Relaxed structures: Ir(001) on Sc2Si2O7(111) (thortveitite structure)

The metal film is strained to fit the substrate, and the learned potential PET-MAD placed it. DFT then relaxed the substrate's upper half and the film's two nearest planes, with the rest of the film rigid.

The interface (44 Ir, 42 O, 12 Sc and 12 Si atoms), relaxed in r2SCAN+rVV10:
110
Lattice="4.5865 7.5202 0 -6.0973 7.5202 0 0 0 26.9772" pbc="T T F"
O -4.269 7.024 5.5
O 1.073 7.024 5.5
O 0.231 3.629 5.749
O -0.524 11.15 5.749
Sc -3.671 4.913 6.073
Sc 1.671 4.913 6.073
O -1.852 8.841 6.229
O 3.49 8.841 6.229
Si -3.128 7.785 6.411
Si 2.214 7.785 6.411
O -2.317 3.629 6.473
O -3.072 11.149 6.473
Si -0.884 2.968 6.692
O -2.225 6.455 6.745
O 3.117 6.454 6.745
Si -1.64 10.488 6.692
Sc -5.749 7.149 7.118
Sc -0.407 7.149 7.118
O -4.136 8.476 7.489
O 1.205 8.476 7.489
O 0.691 5.547 7.778
O -0.064 13.067 7.778
O -0.398 2.961 8.274
O -1.153 10.481 8.274
O -0.147 0.275 9.023
O -0.903 7.796 9.023
Sc -4.848 9.473 9.075
Sc 0.494 9.473 9.075
O -3.136 3.898 9.331
O 2.205 3.898 9.331
Si -4.029 5.262 9.255
Si 1.313 5.262 9.255
O -3.083 6.495 9.672
O 2.259 6.495 9.672
Si -2.118 7.711 10.09
Si 3.25 7.687 10.122
O -3.014 9.064 10.055
Sc -2.085 10.933 10.095
Sc -1.341 3.487 10.211
O 2.335 9.046 10.189
O 0.008 5.124 10.256
O -0.706 12.625 10.261
O 0.287 2.424 10.896
O -0.46 9.756 10.965
O 3.938 7.33 11.567
O -1.57 7.384 11.584
O -2.646 11.868 11.77
O -1.882 4.38 12.159
Sc -0.409 5.847 12.231
Sc -0.996 13.235 12.187
O 1.527 6.372 12.318
Si 0.642 2.405 12.494
Si -0.177 9.829 12.573
Si 2.333 5.014 12.71
O -4.219 8.973 12.747
O 0.137 11.425 12.753
O 1.055 4.001 12.874
O -3.706 6.144 12.884
Sc 2.733 7.922 13.237
Si -3.058 4.657 13.315
Sc -2.716 7.932 13.287
O 1.037 8.999 13.252
O -0.659 2.039 13.363
O -1.487 9.558 13.491
O 3.455 5.751 13.701
O -0.93 6.604 14.091
Ir -2.774 4.212 15.604
Ir 0.414 6.215 15.646
Ir 1.138 9.017 15.594
Ir -1.42 9.721 15.605
Ir -0.292 3.515 15.711
Ir 2.911 5.564 15.698
Ir -2.141 6.918 15.732
Ir -3.914 10.338 15.745
Ir -4.605 7.613 15.794
Ir 3.628 8.239 15.792
Ir -0.673 12.401 15.784
Ir -1.907 2.454 17.536
Ir 1.308 4.563 17.522
Ir 1.982 7.261 17.531
Ir -0.472 8.014 17.544
Ir 0.199 10.658 17.538
Ir 0.626 1.856 17.589
Ir -1.189 5.159 17.579
Ir -3.664 5.897 17.576
Ir -2.965 8.644 17.554
Ir -2.288 11.347 17.557
Ir -1.6 14.066 17.602
Ir -0.287 3.504 19.494
Ir -2.784 4.188 19.494
Ir 2.907 5.555 19.494
Ir 0.41 6.239 19.494
Ir -2.087 6.922 19.494
Ir -4.584 7.606 19.494
Ir 3.603 8.29 19.494
Ir 1.106 8.973 19.494
Ir -1.39 9.657 19.494
Ir -3.887 10.341 19.494
Ir -0.694 12.392 19.494
Ir 0.613 1.795 21.411
Ir -1.883 2.479 21.411
Ir 1.31 4.53 21.411
Ir -1.187 5.213 21.411
Ir -3.684 5.897 21.411
Ir 2.007 7.264 21.411
Ir -0.49 7.948 21.411
Ir -2.987 8.631 21.411
Ir 0.206 10.682 21.411
Ir -2.291 11.366 21.411
Ir -1.594 14.101 21.411

The substrate's slab alone (42 O, 12 Sc and 12 Si atoms), relaxed in r2SCAN+rVV10:
66
Lattice="4.5865 7.5202 0 -6.0973 7.5202 0 0 0 26.9772" pbc="T T F"
O -4.269 7.024 5.5
O 1.073 7.024 5.5
O 0.231 3.629 5.749
O -0.524 11.15 5.749
Sc -3.671 4.913 6.073
Sc 1.671 4.913 6.073
O -1.852 8.841 6.229
O 3.49 8.841 6.229
Si -3.128 7.785 6.412
Si 2.214 7.785 6.412
O -2.317 3.629 6.473
O -3.072 11.149 6.473
Si -0.884 2.968 6.692
O -2.225 6.455 6.745
O 3.117 6.454 6.745
Si -1.64 10.488 6.692
Sc -5.749 7.149 7.118
Sc -0.407 7.149 7.118
O -4.136 8.476 7.489
O 1.205 8.476 7.489
O 0.691 5.547 7.778
O -0.064 13.067 7.778
O -0.398 2.961 8.274
O -1.153 10.481 8.274
O -0.147 0.275 9.023
O -0.903 7.796 9.023
Sc -4.848 9.473 9.075
Sc 0.494 9.473 9.075
O -3.136 3.898 9.331
O 2.205 3.898 9.331
Si -4.029 5.262 9.255
Si 1.313 5.262 9.255
O -3.083 6.495 9.672
O 2.259 6.495 9.672
Sc -1.328 3.432 10.147
Si -2.117 7.703 10.085
Si 3.225 7.703 10.085
O -3.003 9.061 10.067
O 2.339 9.061 10.067
Sc -2.083 10.952 10.147
O 0.026 5.114 10.26
O -0.729 12.634 10.26
O 0.342 2.437 11.008
O -0.414 9.957 11.008
O -1.494 7.367 11.549
O 3.848 7.368 11.549
O -2.023 4.392 11.809
O -2.779 11.912 11.809
Sc -0.432 5.73 12.193
Sc -1.187 13.25 12.193
O -3.938 6.417 12.511
O 1.404 6.417 12.511
Si 0.763 2.411 12.615
Si 0.007 9.931 12.615
Si -3.04 5.09 12.871
Si 2.302 5.09 12.871
O -3.949 9.202 12.892
O 1.393 9.202 12.892
O 1.016 4.05 13.07
O 0.26 11.57 13.07
Sc -2.535 7.972 13.236
Sc 2.806 7.972 13.236
O -0.409 1.812 13.53
O -1.164 9.333 13.53
O -1.917 5.862 13.799
O 3.425 5.862 13.799

The strained film alone (44 Ir atoms), relaxed in r2SCAN+rVV10:
44
Lattice="4.5865 7.5202 0 -6.0973 7.5202 0 0 0 26.9772" pbc="T T F"
Ir 1.434 2.94 15.771
Ir -1.063 3.623 15.771
Ir 2.13 5.674 15.771
Ir -0.367 6.358 15.771
Ir -2.863 7.042 15.771
Ir -5.36 7.725 15.771
Ir 2.827 8.409 15.771
Ir 0.33 9.093 15.771
Ir -2.167 9.776 15.771
Ir 1.026 11.827 15.771
Ir -1.47 12.511 15.771
Ir -0.163 1.914 17.599
Ir 0.534 4.649 17.599
Ir -1.963 5.332 17.599
Ir -4.46 6.016 17.599
Ir 3.727 6.7 17.599
Ir 1.231 7.383 17.599
Ir -1.266 8.067 17.599
Ir -3.763 8.751 17.599
Ir 1.927 10.118 17.599
Ir -0.57 10.802 17.599
Ir -3.066 11.485 17.599
Ir 1.435 2.94 19.54
Ir -1.062 3.624 19.54
Ir 2.131 5.675 19.54
Ir -0.366 6.359 19.54
Ir -2.863 7.042 19.54
Ir -5.359 7.726 19.54
Ir 2.828 8.41 19.54
Ir 0.331 9.093 19.54
Ir -2.166 9.777 19.54
Ir 1.027 11.828 19.54
Ir -1.469 12.512 19.54
Ir -0.162 1.915 21.457
Ir 0.534 4.649 21.457
Ir -1.962 5.333 21.457
Ir -4.459 6.017 21.457
Ir 3.728 6.7 21.457
Ir 1.231 7.384 21.457
Ir -1.266 8.068 21.457
Ir -3.763 8.751 21.457
Ir 1.927 10.119 21.457
Ir -0.569 10.802 21.457
Ir -3.066 11.486 21.457
